Relaxed crystal structures

Cs2CuNbTe4 (Fddd), relaxed in r2SCAN+rVV10:
{"group": "Fddd", "origin": 2, "cell": {"a": 6.091, "b": 15.301, "c": 26.601}, "sites": [["Nb", "8a", 0.125, 0.125, 0.125], ["Cu", "8b", 0.125, 0.125, 0.625], ["Cs", "16g", 0.125, 0.125, 0.4441], ["Te", "32h", 0.873, 0.223, 0.1815]]}

Rb2CuNbTe4 (Fddd), relaxed in r2SCAN+rVV10:
{"group": "Fddd", "origin": 2, "cell": {"a": 6.094, "b": 14.533, "c": 26.108}, "sites": [["Cu", "8a", 0.125, 0.125, 0.125], ["Nb", "8b", 0.125, 0.125, 0.625], ["Rb", "16g", 0.125, 0.125, 0.4447], ["Te", "32h", 0.8765, 0.2281, 0.1826]]}

CsNbTe3 (C2221), relaxed in r2SCAN+rVV10:
{"group": "C222_1", "cell": {"a": 7.958, "b": 13.928, "c": 6.397}, "sites": [["Cs", "4b", 0, 0.1754, 0.25], ["Nb", "4a", 0.5492, 0, 0], ["Te", "4b", 0, 0.6617, 0.25], ["Te", "8c", 0.2478, 0.0789, 0.78]]}

Rb2LiNbTe4 (Fddd), relaxed in r2SCAN+rVV10:
{"group": "Fddd", "origin": 2, "cell": {"a": 6.571, "b": 14.325, "c": 25.711}, "sites": [["Li", "8a", 0.125, 0.125, 0.125], ["Nb", "8b", 0.125, 0.125, 0.625], ["Rb", "16g", 0.125, 0.125, 0.4443], ["Te", "32h", 0.8562, 0.23, 0.1837]]}

Rb4BeNb2Te8 (P-1), relaxed in r2SCAN+rVV10:
{"group": "P-1", "cell": {"a": 7.789, "b": 13.416, "c": 12.564, "alpha": 76.63, "beta": 65.75, "gamma": 84.79}, "sites": [["Be", "2i", 0.7515, 0.2471, 0.0638], ["Nb", "2i", 0.7489, 0.2471, 0.3069], ["Nb", "2i", 0.7535, 0.2517, 0.8193], ["Te", "2i", 0.5459, 0.3601, 0.9774], ["Te", "2i", 0.959, 0.1383, 0.9236], ["Te", "2i", 0.546, 0.1333, 0.2561], ["Te", "2i", 0.9582, 0.3587, 0.0965], ["Te", "2i", 0.5426, 0.3628, 0.449], ["Te", "2i", 0.9468, 0.1329, 0.4089], ["Te", "2i", 0.5531, 0.1394, 0.7727], ["Te", "2i", 0.9611, 0.3679, 0.6201], ["Rb", "2i", 0.7484, 0.897, 0.9021], ["Rb", "2i", 0.7522, 0.8865, 0.402], ["Rb", "2i", 0.719, 0.608, 0.232], ["Rb", "2i", 0.7793, 0.6132, 0.7103]]}

K4MnNb2Te8 (P-1), relaxed in r2SCAN+rVV10:
{"group": "P-1", "cell": {"a": 7.682, "b": 13.041, "c": 12.814, "alpha": 75.79, "beta": 65.76, "gamma": 84.27}, "sites": [["Mn", "2i", 0.7493, 0.2536, 0.0618], ["Nb", "2i", 0.7433, 0.2496, 0.3157], ["Nb", "2i", 0.7556, 0.2509, 0.8091], ["Te", "2i", 0.5365, 0.3725, 0.952], ["Te", "2i", 0.9747, 0.1348, 0.9088], ["Te", "2i", 0.525, 0.1332, 0.2735], ["Te", "2i", 0.9632, 0.3718, 0.1123], ["Te", "2i", 0.5337, 0.3654, 0.4571], ["Te", "2i", 0.9527, 0.1292, 0.4084], ["Te", "2i", 0.5449, 0.1313, 0.7765], ["Te", "2i", 0.9652, 0.3666, 0.6098], ["K", "2i", 0.7491, 0.8895, 0.9036], ["K", "2i", 0.7513, 0.8874, 0.402], ["K", "2i", 0.7271, 0.6113, 0.2388], ["K", "2i", 0.7732, 0.613, 0.7053]]}

Rb6CuZnNb3Te12 (P-1), relaxed in r2SCAN+rVV10:
{"group": "P-1", "cell": {"a": 7.849, "b": 13.395, "c": 18.832, "alpha": 76.31, "beta": 66.15, "gamma": 84.79}, "sites": [["Zn", "2i", 0.7427, 0.2468, 0.2082], ["Cu", "2i", 0.7469, 0.2512, 0.8774], ["Nb", "2i", 0.7422, 0.2473, 0.3728], ["Nb", "2i", 0.7452, 0.2501, 0.0391], ["Nb", "2i", 0.7589, 0.2518, 0.7142], ["Te", "2i", 0.5479, 0.3643, 0.4665], ["Te", "2i", 0.9362, 0.1312, 0.4413], ["Te", "2i", 0.5242, 0.1326, 0.3458], ["Te", "2i", 0.9605, 0.362, 0.2337], ["Te", "2i", 0.5348, 0.3639, 0.1387], ["Te", "2i", 0.9552, 0.1337, 0.1053], ["Te", "2i", 0.5381, 0.1346, 0.0123], ["Te", "2i", 0.9524, 0.3674, 0.9048], ["Te", "2i", 0.5431, 0.3682, 0.8109], ["Te", "2i", 0.9643, 0.1362, 0.7828], ["Te", "2i", 0.5608, 0.1372, 0.6833], ["Te", "2i", 0.9684, 0.3659, 0.5801], ["Rb", "2i", 0.7498, 0.8851, 0.4298], ["Rb", "2i", 0.7381, 0.8856, 0.1058], ["Rb", "2i", 0.7622, 0.8988, 0.766], ["Rb", "2i", 0.7225, 0.6124, 0.3187], ["Rb", "2i", 0.7804, 0.6107, 0.6382], ["Rb", "2i", 0.7503, 0.6115, 0.9847]]}

Rb12Cu4ZnNb6Te24 (C2), relaxed in r2SCAN+rVV10:
{"group": "C2", "cell": {"a": 7.913, "b": 12.975, "c": 36.833, "beta": 113.32}, "sites": [["Zn", "2a", 0, 0.0221, 0], ["Cu", "4c", -0.0074, 0.0113, 0.1669], ["Cu", "4c", -0.0027, -0.005, 0.332], ["Nb", "4c", -0.0039, 0.0123, 0.0849], ["Nb", "4c", -0.0007, -0.0011, 0.2495], ["Nb", "4c", 0.0027, -0.0168, 0.414], ["Te", "4c", 0.7924, 0.8984, 0.023], ["Te", "4c", 0.2095, 0.1324, 0.062], ["Te", "4c", 0.789, 0.1282, 0.1082], ["Te", "4c", 0.1933, 0.8933, 0.1424], ["Te", "4c", 0.7847, 0.8895, 0.1877], ["Te", "4c", 0.2112, 0.1172, 0.227], ["Te", "4c", 0.7986, 0.1152, 0.2747], ["Te", "4c", 0.1979, 0.8797, 0.3071], ["Te", "4c", 0.7848, 0.8748, 0.3522], ["Te", "4c", 0.216, 0.1019, 0.3918], ["Te", "4c", 0.8085, 0.0935, 0.4414], ["Te", "4c", 0.1974, 0.8632, 0.471], ["Rb", "2a", 0, 0.6501, 0], ["Rb", "2b", 0, 0.6153, 0.5], ["Rb", "4c", 0.5045, 0.1432, 0.1713], ["Rb", "4c", 0.5113, 0.1306, 0.3371], ["Rb", "4c", 0.4983, 0.8745, 0.085], ["Rb", "4c", 0.505, 0.8607, 0.2505], ["Rb", "4c", 0.5221, 0.8428, 0.42]]}

Rb11Cu4Nb5Te20 (P1), relaxed in r2SCAN+rVV10:
{"group": "P1", "cell": {"a": 7.591, "b": 7.673, "c": 29.577, "alpha": 91.59, "beta": 88.56, "gamma": 117.5}, "sites": [["Nb", "1a", 0.6538, 0.5288, 0.1253], ["Nb", "1a", 0.3224, 0.2799, 0.3141], ["Nb", "1a", -0.0003, 0.0089, 0.5028], ["Nb", "1a", 0.683, 0.7301, 0.6912], ["Nb", "1a", 0.3798, 0.4497, 0.8808], ["Cu", "1a", 0.4871, 0.4197, 0.2201], ["Cu", "1a", 0.1546, 0.149, 0.4079], ["Cu", "1a", 0.8369, 0.8758, 0.5971], ["Cu", "1a", 0.5221, 0.5914, 0.7856], ["Rb", "1a", 0.1899, 0.3147, 0.0299], ["Rb", "1a", 0.8495, 0.0435, 0.2139], ["Rb", "1a", 0.525, 0.7815, 0.407], ["Rb", "1a", 0.204, 0.5057, 0.596], ["Rb", "1a", 0.8969, 0.2253, 0.7877], ["Rb", "1a", 0.5911, 0.9458, 0.9722], ["Rb", "1a", 0.2939, 0.8964, 0.1317], ["Rb", "1a", 0.9625, 0.6412, 0.3161], ["Rb", "1a", 0.639, 0.3701, 0.5035], ["Rb", "1a", 0.3244, 0.0923, 0.6921], ["Rb", "1a", 1.0121, 0.7998, 0.8767], ["Te", "1a", 0.2821, 0.4152, 0.1504], ["Te", "1a", 0.9487, 0.148, 0.3386], ["Te", "1a", 0.628, 0.8779, 0.5289], ["Te", "1a", 0.3117, 0.5952, 0.7179], ["Te", "1a", 1.014, 0.3035, 0.9117], ["Te", "1a", 0.8574, 0.5401, 0.1968], ["Te", "1a", 0.5254, 0.2734, 0.3837], ["Te", "1a", 0.2059, 1.0012, 0.5717], ["Te", "1a", 0.8909, 0.7179, 0.7592], ["Te", "1a", 0.6026, 0.4638, 0.9476], ["Te", "1a", 0.6712, 0.288, 0.0646], ["Te", "1a", 0.3562, 0.0617, 0.2485], ["Te", "1a", 0.0279, 0.7916, 0.436], ["Te", "1a", 0.7102, 0.516, 0.6237], ["Te", "1a", 0.4048, 0.2347, 0.8129], ["Te", "1a", 0.8036, 0.8734, 0.0879], ["Te", "1a", 0.4598, 0.6404, 0.2852], ["Te", "1a", 0.1336, 0.3694, 0.4742], ["Te", "1a", 0.8169, 0.0929, 0.6643], ["Te", "1a", 0.4984, 0.8087, 0.8522]]}
